Relaxed structures: Cmcm ZrSi2(001) on P-62m CaP(10-10)

3 cells of ZrSi2(001) on 2 of CaP(10-10), with [310] along [1-213]; the film is strained by +3.3% and +3.0% in the plane and −1.7% along its normal. The learned potential PET-MAD placed the film on the substrate, for up to three pairs of terminations. DFT then relaxed up to 6 Å on each side of the interface, with the rest of the substrate held and the rest of the film rigid, and the same atoms of each slab alone.

The interface (48 Ca, 48 P, 42 Si and 21 Zr atoms), relaxed in r2SCAN+rVV10:
159
Lattice="5.7042 7.626 0 -5.7042 7.626 0 0 0 50.4" pbc="T T F"
Ca -2.852 5.466 6.578
Ca 2.852 5.466 6.578
P -4.599 7.566 6.612
P -1.113 7.575 6.611
P 1.105 7.566 6.612
P 4.591 7.575 6.611
Ca 0.001 2.434 6.854
Ca 0.001 10.06 6.854
P -1.726 3.786 8.695
P 1.726 3.79 8.698
Ca -2.852 8.672 8.746
Ca 2.852 8.672 8.746
P -1.726 11.412 8.695
P 1.726 11.416 8.698
Ca -0.003 6.144 8.814
Ca -0.003 13.77 8.814
Ca 0 2.622 10.808
Ca 0 10.248 10.808
P -4.557 7.626 10.958
P -1.147 7.626 10.958
P 1.147 7.626 10.958
P 4.557 7.626 10.958
Ca -2.852 5.176 11.118
Ca 2.852 5.176 11.118
Ca -2.852 8.989 13
Ca 2.852 8.989 13
P -1.148 3.813 13.16
P 1.148 3.813 13.16
P -1.147 11.439 13.16
P 1.147 11.439 13.16
Ca 0 6.451 13.326
Ca 0 14.077 13.326
Ca 0 2.349 15.361
Ca -2.852 4.9 15.361
Ca 2.852 4.9 15.361
P -3.97 7.626 15.361
P -1.734 7.626 15.361
P 1.734 7.626 15.361
P 3.97 7.626 15.361
Ca 0 9.975 15.361
Ca 0 6.451 17.396
Ca 0 14.077 17.396
P -1.148 3.813 17.562
P 1.148 3.813 17.562
P -1.147 11.439 17.562
P 1.147 11.439 17.562
Ca -2.852 8.989 17.722
Ca 2.852 8.989 17.722
Ca -2.852 5.176 19.605
Ca 2.852 5.176 19.605
P -4.557 7.626 19.764
P -1.147 7.626 19.764
P 1.147 7.626 19.764
P 4.557 7.626 19.764
Ca 0 2.638 19.931
Ca 0 10.264 19.931
P -1.734 3.813 21.965
P 1.734 3.813 21.965
Ca 0 6.162 21.965
Ca -2.852 8.713 21.965
Ca 2.852 8.713 21.965
P -1.734 11.439 21.965
P 1.734 11.439 21.965
Ca 0 13.788 21.965
Ca 0 2.638 24
Ca 0 10.264 24
P -4.557 7.626 24.167
P -1.147 7.626 24.167
P 1.147 7.626 24.167
P 4.557 7.626 24.167
Ca -2.852 5.176 24.326
Ca 2.852 5.176 24.326
Ca -2.868 8.986 26.185
Ca 2.868 8.986 26.185
Ca 0 6.387 26.449
P -1.143 11.421 26.37
P 1.143 11.421 26.369
P -1.144 3.767 26.45
P 1.145 3.767 26.45
Ca 0 14.072 26.516
P -1.71 7.529 28.457
P 1.711 7.528 28.457
P -3.94 7.623 28.494
P 3.941 7.623 28.494
Ca 0.001 9.894 28.518
Ca -2.948 4.848 28.592
Ca 2.949 4.848 28.592
Ca 0 2.356 28.799
Ca 0.001 5.922 30.165
Ca 0.001 14.184 30.415
P -1.098 11.387 30.789
P 1.1 11.387 30.789
Ca -2.509 8.791 30.856
Ca 2.51 8.79 30.857
P -1.615 3.607 30.952
P 1.616 3.608 30.951
Si 0.001 3.121 32.657
Si 0.001 7.422 32.68
Si -3.905 7.26 32.771
Si 3.908 7.26 32.771
Zr -1.936 5.236 32.997
Zr 1.939 5.236 32.997
Si -1.932 10.724 33.011
Si 1.935 10.724 33.01
Zr 0.001 12.691 33.013
Zr 0.001 0.811 34.556
Si -1.847 3.032 34.646
Si 1.849 3.032 34.646
Zr -1.94 8.419 34.554
Zr 1.943 8.419 34.554
Si -3.824 6.043 34.725
Si 3.826 6.043 34.725
Si 0.001 6.131 34.653
Si 0.001 10.583 34.663
Si 0.001 3.02 36.419
Si -3.813 7.673 36.448
Si 0.001 7.666 36.441
Si 3.815 7.673 36.448
Si -1.927 10.63 36.429
Si 1.93 10.63 36.429
Zr -1.891 5.224 36.455
Zr 1.894 5.224 36.455
Zr 0.001 12.812 36.471
Zr 0.001 0.844 38.249
Si -3.801 6.058 38.25
Si 0.002 6.058 38.25
Si 3.805 6.058 38.25
Zr -1.9 8.47 38.249
Zr 1.902 8.47 38.249
Si -1.901 3.019 38.25
Si 1.902 3.019 38.25
Si 0 10.645 38.25
Si 0.004 3.019 40.014
Zr -1.9 5.206 40.024
Zr 1.903 5.206 40.024
Si -1.897 10.645 40.014
Si 1.905 10.645 40.014
Zr 0.002 12.832 40.024
Si -3.801 7.674 40.057
Si 0.002 7.674 40.057
Si 3.805 7.674 40.057
Si -3.799 6.091 41.812
Si 0.003 6.091 41.812
Si 3.806 6.091 41.812
Zr 0.003 0.801 41.946
Si -1.899 3.009 41.878
Si 1.904 3.009 41.878
Zr -1.899 8.427 41.946
Zr 1.904 8.427 41.946
Si 0.003 10.635 41.878
Si 0.006 3.156 43.469
Zr -1.898 5.25 43.532
Zr 1.905 5.25 43.532
Si -1.896 10.782 43.469
Si 1.907 10.782 43.469
Zr 0.003 12.876 43.532
Si -3.796 7.291 43.819
Si 0.007 7.291 43.819
Si 3.809 7.291 43.819

The strained slab of Cmcm ZrSi2(001) alone (42 Si and 21 Zr atoms), relaxed in r2SCAN+rVV10:
63
Lattice="5.7042 7.626 0 -5.7042 7.626 0 0 0 25.6" pbc="T T F"
Si -3.803 7.249 7.263
Si 0 7.249 7.263
Si 3.803 7.249 7.263
Si 0 3.088 7.52
Zr -1.901 5.211 7.5
Zr 1.902 5.211 7.5
Si -1.901 10.714 7.52
Si 1.902 10.714 7.52
Zr 0 12.837 7.5
Zr 0 0.733 9.099
Si -1.901 2.967 9.139
Si 1.902 2.967 9.139
Zr -1.901 8.359 9.099
Zr 1.902 8.359 9.099
Si 0 10.593 9.139
Si -3.802 5.989 9.234
Si 0.001 5.989 9.234
Si 3.803 5.989 9.234
Si 0 2.961 10.995
Zr -1.901 5.157 11.025
Zr 1.902 5.157 11.025
Si -3.803 7.579 10.986
Si 0 7.579 10.986
Si 3.803 7.579 10.986
Si -1.901 10.587 10.995
Si 1.902 10.587 10.995
Zr 0 12.783 11.025
Zr 0 0.779 12.801
Si -1.902 2.954 12.802
Si 1.901 2.954 12.802
Si -3.802 5.993 12.802
Si 0.001 5.993 12.802
Si 3.804 5.993 12.802
Zr -1.901 8.405 12.801
Zr 1.901 8.405 12.801
Si -0.001 10.58 12.802
Si 0.003 2.954 14.565
Zr -1.901 5.141 14.575
Zr 1.902 5.141 14.575
Si -3.802 7.609 14.609
Si 0.001 7.609 14.609
Si 3.804 7.609 14.609
Si -1.898 10.58 14.565
Si 1.904 10.58 14.565
Zr 0.001 12.767 14.575
Si -1.9 2.944 16.43
Si 1.903 2.944 16.43
Si -3.8 6.026 16.364
Si 0.003 6.026 16.364
Si 3.805 6.026 16.364
Si 0.002 10.57 16.43
Zr 0.002 0.736 16.498
Zr -1.9 8.362 16.498
Zr 1.903 8.362 16.498
Si 0.005 3.091 18.02
Si -1.897 10.717 18.02
Si 1.906 10.717 18.02
Zr -1.899 5.185 18.084
Zr 1.904 5.185 18.084
Zr 0.003 12.811 18.084
Si -3.797 7.226 18.371
Si 0.006 7.226 18.371
Si 3.808 7.226 18.371
